Relaxed crystal structures

LaRh3Sb2 (C2/m), relaxed in r2SCAN:
{"group": "C2/m", "cell": {"a": 17.272, "b": 4.227, "c": 10.328, "beta": 106.42}, "sites": [["La", "2a", 0, 0, 0], ["La", "4i", 0.1621, 0, 0.7058], ["Rh", "2d", 0, 0.5, 0.5], ["Rh", "4i", 0.0467, 0, 0.334], ["Rh", "4i", 0.2164, 0, 0.3905], ["Rh", "4i", 0.3228, 0, 0.0422], ["Rh", "4i", 0.3792, 0, 0.7996], ["Sb", "4i", 0.1935, 0, 0.1245], ["Sb", "4i", 0.3597, 0, 0.5455], ["Sb", "4i", 0.4643, 0, 0.2256]]}

Ba3PtSb2 (Pnma), relaxed in r2SCAN:
{"group": "Pnma", "cell": {"a": 13.531, "b": 4.879, "c": 13.212}, "sites": [["Ba", "4c", 0.0578, 0.25, 0.123], ["Ba", "4c", 0.2222, 0.25, 0.7998], ["Ba", "4c", 0.386, 0.25, 0.0493], ["Pt", "4c", 0.1197, 0.25, 0.3615], ["Sb", "4c", 0.2959, 0.25, 0.4864], ["Sb", "4c", 0.4756, 0.25, 0.8089]]}

BaCuSb (P63/mmc), relaxed in r2SCAN:
{"group": "P6_3/mmc", "cell": {"a": 4.594, "c": 9.595}, "sites": [["Ba", "2a", 0, 0, 0], ["Cu", "2c", "1/3", "2/3", 0.25], ["Sb", "2d", "1/3", "2/3", 0.75]]}

Sr3Rh2Sb2 (Pbcm), relaxed in r2SCAN:
{"group": "Pbcm", "cell": {"a": 6.072, "b": 8.69, "c": 14.153}, "sites": [["Sr", "4d", 0.1404, 0.2477, 0.25], ["Sr", "8e", 0.3551, 0.6051, 0.0983], ["Rh", "8e", 0.1224, 0.5287, 0.5847], ["Sb", "4c", 0.1163, 0.25, 0], ["Sb", "4d", 0.3421, 0.9002, 0.25]]}

Ba5In2Sb6 (Pbam), relaxed in r2SCAN:
{"group": "Pbam", "cell": {"a": 13.503, "b": 15.478, "c": 4.829}, "sites": [["Ba", "2a", 0, 0, 0], ["Ba", "4g", 0.0878, 0.2522, 0], ["Ba", "4g", 0.1725, 0.5169, 0], ["In", "4h", 0.1734, 0.7103, 0.5], ["Sb", "4g", 0.1622, 0.8157, 0], ["Sb", "4h", 0.0136, 0.408, 0.5], ["Sb", "4h", 0.1575, 0.0972, 0.5]]}

LaRh3Sb2 (Pnma), relaxed in r2SCAN:
{"group": "Pnma", "cell": {"a": 7.009, "b": 4.177, "c": 16.773}, "sites": [["La", "4c", 0.4735, 0.75, 0.1787], ["Rh", "4c", 0.6873, 0.25, 0.2945], ["Rh", "4c", 0.4848, 0.75, 0.4256], ["Rh", "4c", 0.1278, 0.25, 0.4711], ["Sb", "4c", 0.2483, 0.25, 0.0478], ["Sb", "4c", 0.3411, 0.25, 0.3446]]}
